Relaxed surfaces of Y2GeMgO6 (R3)

Miller indices refer to the conventional cell with roughly a = 5.4 Å, c = 13.2 Å. A slab's termination, or an adsorbate's site, needn't be the most stable one. Unless it was free, the lattice is the bulk crystal's, which may come from another functional.

A (11-20) slab (4 Ge, 4 Mg, 24 O and 8 Y atoms), relaxed in r2SCAN with the first 16 atoms held:
40
Lattice="5.3686 0 0 -0.061 7.6137 0 0 0 25.7447" pbc="T T F"
O 2.651 2.035 11.059
Mg 2.808 0.088 11.554
Y 0.266 2.104 11.554
Ge 2.751 3.876 11.554
Y 0.209 5.892 11.554
O 2.67 5.688 12.033
O 4.237 3.492 12.633
O 1.102 0.36 12.696
O 1.645 3.445 13.049
O 3.862 0.337 13.253
O 5.305 5.842 13.758
Ge 0.097 0.069 14.253
Y 2.924 2.085 14.253
Mg 0.093 3.895 14.253
Y 2.919 5.911 14.253
O 0.016 1.882 14.732
O 2.044 3.965 7.874
O 3.74 0.384 8.026
O 5.154 5.922 8.408
Y 2.864 5.789 8.677
Mg 0.264 4.022 8.817
Y 2.67 2.139 8.86
Ge 5.271 0.06 8.975
O 0.344 1.891 9.074
O 1.535 7.258 9.795
O 3.831 4.169 10.007
O 1.15 4.121 10.59
O 4.445 7.542 10.596
O 1.58 7.4 15.218
O 3.724 4.121 15.251
O 4.278 7.189 15.773
O 1.185 3.93 16.138
O 2.983 2.054 16.708
Ge 2.92 3.992 16.875
Mg 2.583 0.072 16.953
Y 0.002 2.056 16.958
Y 0.18 5.882 17.125
O 2.49 5.699 17.371
O 0.772 0.266 17.864
O 4.427 3.95 17.877

A (11-20) slab (6 Ge, 6 Mg, 36 O and 12 Y atoms), relaxed in r2SCAN with the first 24 atoms held:
60
Lattice="5.3686 0 0 -0.061 7.6137 0 0 0 31.1437" pbc="T T F"
O 4.237 3.492 12.633
O 1.102 0.36 12.696
O 1.645 3.445 13.049
O 3.862 0.337 13.253
O 5.305 5.842 13.758
Ge 0.097 0.069 14.253
Y 2.924 2.085 14.253
Mg 0.093 3.895 14.253
Y 2.919 5.911 14.253
O 0.016 1.882 14.732
O 1.522 7.299 15.332
O 3.755 4.167 15.395
O 4.299 7.252 15.749
O 1.147 4.144 15.953
O 2.651 2.035 16.458
Mg 2.808 0.088 16.953
Y 0.266 2.104 16.953
Ge 2.751 3.876 16.953
Y 0.209 5.892 16.953
O 2.67 5.688 17.432
O 4.237 3.492 18.032
O 1.102 0.36 18.095
O 1.645 3.445 18.448
O 3.862 0.337 18.652
O 3.827 0.319 7.911
O 2.093 3.879 7.908
O 5.181 5.865 8.458
Y 2.887 5.739 8.645
Y 2.662 1.984 8.827
Mg 0.297 3.974 8.83
Ge 5.294 0.041 8.93
O 0.247 1.932 9.092
O 1.615 7.429 9.552
O 3.854 4.228 10.077
O 1.137 4.175 10.617
O 4.447 7.556 10.561
O 2.617 2.042 11.033
Mg 2.745 0.083 11.544
Y 0.191 2.035 11.502
Ge 2.717 3.87 11.549
Y 5.228 5.713 11.57
O 2.837 5.702 12.01
O 0.208 5.862 19.264
Y 2.775 6.061 19.635
Ge 0.08 0.115 19.676
Y 2.871 2.065 19.719
Mg 0.063 3.901 19.659
O 5.214 1.928 20.151
O 1.684 0.101 20.6
O 3.631 4.224 20.626
O 4.271 7.206 21.149
O 1.107 3.892 21.615
O 2.974 2.1 22.155
Ge 2.85 4.048 22.249
Mg 2.497 0.145 22.403
Y 5.282 2.082 22.389
Y 0.083 5.885 22.529
O 2.39 5.778 22.671
O 0.68 0.282 23.283
O 4.321 4.035 23.298

A (10-10) slab (7 Ge, 7 Mg, 42 O and 14 Y atoms), relaxed in r2SCAN with the first 28 atoms held:
70
Lattice="5.399 0 0 0 13.1129 0 0 0 25.4436" pbc="T T F"
O 3.904 7.711 10.859
O 3.195 12.082 11.032
Mg 0 2.337 11.15
Y 0 5.809 11.15
Ge 0 8.861 11.15
Y 0 12.334 11.15
O 2.221 5.477 11.186
O 1.558 9.848 11.497
O 3.7 3.34 11.559
O 4.32 9.848 12.326
O 1.204 3.34 12.417
O 0.495 7.711 12.591
O 4.92 1.106 12.745
Y 2.7 1.438 12.709
Ge 2.7 4.49 12.709
Y 2.7 7.963 12.709
Mg 2.7 11.079 12.709
O 4.257 5.477 13.055
O 1 12.082 13.118
O 1.621 5.477 13.884
O 3.904 12.082 13.976
O 3.195 3.34 14.149
Ge 0 0.119 14.267
Y 0 3.592 14.267
Mg 0 6.708 14.267
O 2.221 9.848 14.303
Y 0 10.18 14.267
O 1.558 1.106 14.614
O 4.538 3.042 7.511
O 0.868 5.723 7.595
O 1.106 9.661 7.594
Y 0.071 7.847 7.893
Y 0.001 1.078 8.122
Ge 5.291 4.45 8.211
O 3.385 8.039 8.206
Mg 5.363 11.018 8.243
O 2.162 1.38 8.275
O 3.957 12.372 8.3
O 3.999 5.196 9.179
O 1.215 12.177 9.157
Y 2.581 9.742 9.378
Ge 2.726 0.053 9.523
Y 2.814 3.158 9.545
Mg 2.759 6.682 9.545
O 0.675 3.66 9.621
O 4.83 9.994 9.784
O 1.003 7.695 9.916
O 4.261 1.23 9.957
O 1.621 1.115 10.771
O 3.709 7.738 14.686
O 4.383 1.211 15.503
O 1.152 7.677 15.512
O 0.597 12.036 15.647
O 4.703 5.254 15.823
Mg 2.623 2.285 15.853
Y 2.581 5.89 15.893
Ge 2.679 8.901 15.898
Y 2.822 12.429 16.057
O 1.429 3.811 16.242
O 4.175 9.923 16.242
O 1.44 9.721 17.093
O 3.252 7.622 17.196
Mg 0.026 11.068 17.215
O 2.022 0.986 17.258
Ge 0.142 4.525 17.254
Y 0.01 7.93 17.303
Y 5.33 1.15 17.532
O 4.305 12.443 17.843
O 4.598 3.256 17.909
O 0.867 5.956 17.916

A (02-21) slab (5 Ge, 5 Mg, 30 O and 10 Y atoms), relaxed in r2SCAN with the first 20 atoms held:
50
Lattice="5.399 0 0 -2.6995 8.8798 0 0 0 26.2833" pbc="T T F"
O 3.178 4.851 11.014
Y 0 5.171 11.108
O 1.142 0.329 11.476
Ge 0 8.176 11.644
O 1.495 6.993 11.729
O -0.495 2.447 12.325
Y 2.7 2.715 12.253
O -1 6.842 12.573
Mg 2.7 5.784 12.8
O 1.079 4.504 12.961
O 3.178 0.001 13.315
Y 0 0.321 13.409
O 3.841 4.358 13.777
Ge 0 3.326 13.945
O 1.495 2.143 14.03
O 2.204 6.476 14.627
Y 0 6.745 14.555
O 4.399 1.992 14.875
Mg 2.7 0.933 15.102
O -1.621 8.534 15.262
O 2.324 3.124 7.776
O 1.009 8.187 7.993
Y 0.216 3.155 8.178
Mg 0.084 6.554 8.32
O -1.063 4.981 8.437
O 0.505 0.969 8.756
Y 2.717 1.005 8.79
O 1.62 5.586 9.034
Ge 2.831 4.216 9.276
O 3.952 2.758 9.677
Y 2.505 7.701 9.731
O -0.636 7.265 10.032
O 1.283 3.239 10.248
Mg -0.017 1.708 10.599
O 3.765 0.443 10.71
O 0.487 4.165 15.57
Y 2.693 4.396 15.623
O 1.177 8.544 16.056
Ge 2.653 7.373 16.349
O -1.288 6.195 16.504
O 2.056 1.645 16.772
Y -0.146 1.594 16.947
O 1.374 6.318 17.278
Mg 0.048 4.807 17.4
O 3.811 3.566 17.506
Y -0.061 8.206 17.804
O -2.239 8.423 17.815
Ge 2.562 2.537 18.238
O 1.017 3.289 18.481
O 3.433 1.159 18.888

A (02-21) slab (8 Ge, 8 Mg, 48 O and 16 Y atoms), relaxed in r2SCAN with the first 30 atoms held:
80
Lattice="5.399 0 0 -2.6995 8.8798 0 0 0 33.188" pbc="T T F"
O 3.178 0.001 13.315
Y 0 0.321 13.409
O 3.841 4.358 13.777
Ge 0 3.326 13.945
O 1.495 2.143 14.03
O 2.204 6.476 14.627
Y 0 6.745 14.555
O 4.399 1.992 14.875
Mg 2.7 0.933 15.102
O -1.621 8.534 15.262
O 0.479 4.03 15.617
Y 2.7 4.351 15.711
O 1.142 8.388 16.079
Ge 2.7 7.356 16.247
O -1.204 6.172 16.332
O 2.204 1.626 16.928
Y 0 1.895 16.856
O 1.7 6.022 17.176
Mg 0 4.963 17.403
O 3.778 3.683 17.564
O -2.221 8.06 17.919
Y 0 8.38 18.013
O 1.142 3.538 18.38
Ge 2.7 2.505 18.548
O 4.195 1.322 18.633
O -0.495 5.656 19.23
Y 2.7 5.924 19.158
O 1.7 1.171 19.478
Mg 0 0.113 19.705
O 1.079 7.713 19.866
O 2.245 3.118 7.773
O 0.919 8.174 7.938
Y 0.135 3.066 8.14
Mg 0.019 6.537 8.293
O -1.082 4.938 8.443
O 0.429 0.945 8.754
Y 2.63 0.932 8.861
O 1.608 5.612 9.028
Ge 2.787 4.194 9.255
Y 2.427 7.696 9.646
O 3.848 2.69 9.667
O -0.736 7.329 10
O 1.174 3.289 10.199
Mg -0.084 1.718 10.635
O 3.83 0.343 10.688
O 3.232 4.753 11.025
Y 0.052 5.174 11.008
O 1.329 0.616 11.509
O 1.397 6.923 11.633
Ge -0.056 8.172 11.666
Y 2.624 2.742 12.143
O -0.578 2.388 12.397
O -1.113 6.975 12.626
Mg 2.692 5.789 12.738
O 1.049 4.506 12.94
O 3.215 3.272 20.165
Y 0.019 3.456 20.3
O -1.517 7.641 20.695
O 1.489 5.358 20.926
Ge 0.012 6.506 20.852
Y 2.602 0.788 21.492
O 4.838 0.737 21.627
O -1.019 5.294 21.847
Mg 2.677 4.089 21.882
O 1.205 2.627 22.125
O 0.481 7.419 22.459
Y 2.704 7.449 22.526
O 3.959 2.937 22.929
Ge -0.096 1.626 23.252
O 1.293 0.366 23.454
O 1.993 4.859 23.586
Y -0.223 4.748 23.916
O 3.934 0.682 24.203
Mg 0.005 7.969 24.342
O -1.615 6.701 24.447
Y 2.594 2.49 24.592
O 0.437 2.695 24.693
Ge 2.503 5.67 25.11
O 0.976 6.436 25.394
O 3.38 4.289 25.73

A (10-10) slab (11 Ge, 11 Mg, 66 O and 22 Y atoms), relaxed in r2SCAN with the first 36 atoms held:
110
Lattice="5.399 0 0 0 13.1129 0 0 0 31.6779" pbc="T T F"
O 4.92 1.106 12.745
O 4.257 5.477 13.055
O 1 12.082 13.118
O 1.621 5.477 13.884
O 3.904 12.082 13.976
O 3.195 3.34 14.149
Ge 0 0.119 14.267
Y 0 3.592 14.267
Mg 0 6.708 14.267
O 2.221 9.848 14.303
Y 0 10.18 14.267
O 1.558 1.106 14.614
O 3.7 7.711 14.677
O 4.32 1.106 15.443
O 1.204 7.711 15.534
O 0.495 12.082 15.708
Mg 2.7 2.337 15.826
Y 2.7 5.809 15.826
Ge 2.7 8.861 15.826
Y 2.7 12.334 15.826
O 4.92 5.477 15.862
O 1 3.34 16.235
O 4.257 9.848 16.172
O 1.621 9.848 17.001
O 3.904 3.34 17.093
O 3.195 7.711 17.266
O 2.221 1.106 17.421
Y 0 1.438 17.384
Ge 0 4.49 17.384
Y 0 7.963 17.384
Mg 0 11.079 17.384
O 1.558 5.477 17.731
O 3.7 12.082 17.794
O 4.32 5.477 18.56
O 1.204 12.082 18.651
O 0.495 3.34 18.825
O 0.664 5.743 7.346
O 0.987 9.684 7.533
O 4.523 3.039 7.595
Y 0.002 7.818 7.817
Y 5.345 1.038 8.085
O 2.109 1.367 8.202
Ge 5.247 4.508 8.2
O 3.332 8.047 8.195
Mg 5.273 11.031 8.234
O 3.868 12.363 8.287
O 3.933 5.211 9.186
Y 2.466 9.748 9.246
O 1.159 12.174 9.178
Ge 2.674 0.105 9.503
Y 2.834 3.108 9.483
O 0.771 3.922 9.621
Mg 2.741 6.721 9.593
O 0.954 7.727 9.822
O 4.708 10.065 9.814
O 4.281 1.296 9.896
O 1.678 1.261 10.707
O 3.937 7.666 10.895
Ge 5.332 8.87 11.132
O 3.155 12.285 11.05
Mg 0.046 2.337 11.199
Y 5.384 5.728 11.18
Y 5.344 12.06 11.173
O 1.521 9.868 11.336
O 2.196 5.738 11.36
O 3.707 3.387 11.522
O 4.357 9.915 12.345
O 1.193 3.393 12.407
O 0.481 7.737 12.562
Mg 2.685 11.037 12.648
Y 2.714 1.362 12.693
Ge 2.689 4.494 12.688
Y 2.674 7.787 12.714
Y 2.699 10.175 18.917
Ge 2.719 0.108 18.957
Y 2.703 3.568 18.96
Mg 2.718 6.722 19.008
O 4.887 9.816 18.991
O 4.245 1.111 19.263
O 1.016 7.731 19.331
O 1.627 1.087 20.132
Mg 5.357 2.268 20.449
O 3.938 7.711 20.366
O 3.26 11.992 20.351
Y 0.025 5.791 20.48
Ge 0.059 8.853 20.528
Y 0.069 12.15 20.49
O 2.215 5.383 20.573
O 1.417 10.092 20.744
O 3.728 3.337 20.93
O 1.151 3.247 21.752
O 4.404 9.893 21.812
O 0.729 7.669 21.875
O 4.686 0.756 22.063
Y 2.583 1.469 22.135
Ge 2.723 4.475 22.149
Mg 2.667 10.978 22.065
Y 2.963 7.952 22.436
O 4.217 5.555 22.472
O 1.482 12.502 22.493
O 3.298 3.217 23.436
O 1.515 5.312 23.35
Mg 0.137 6.662 23.436
Ge 0.174 0.099 23.486
Y 0.058 3.516 23.545
O 2.092 9.67 23.468
Y 0.016 9.874 23.805
O 0.902 1.547 24.121
O 4.439 8.016 24.147
O 4.715 11.948 24.253
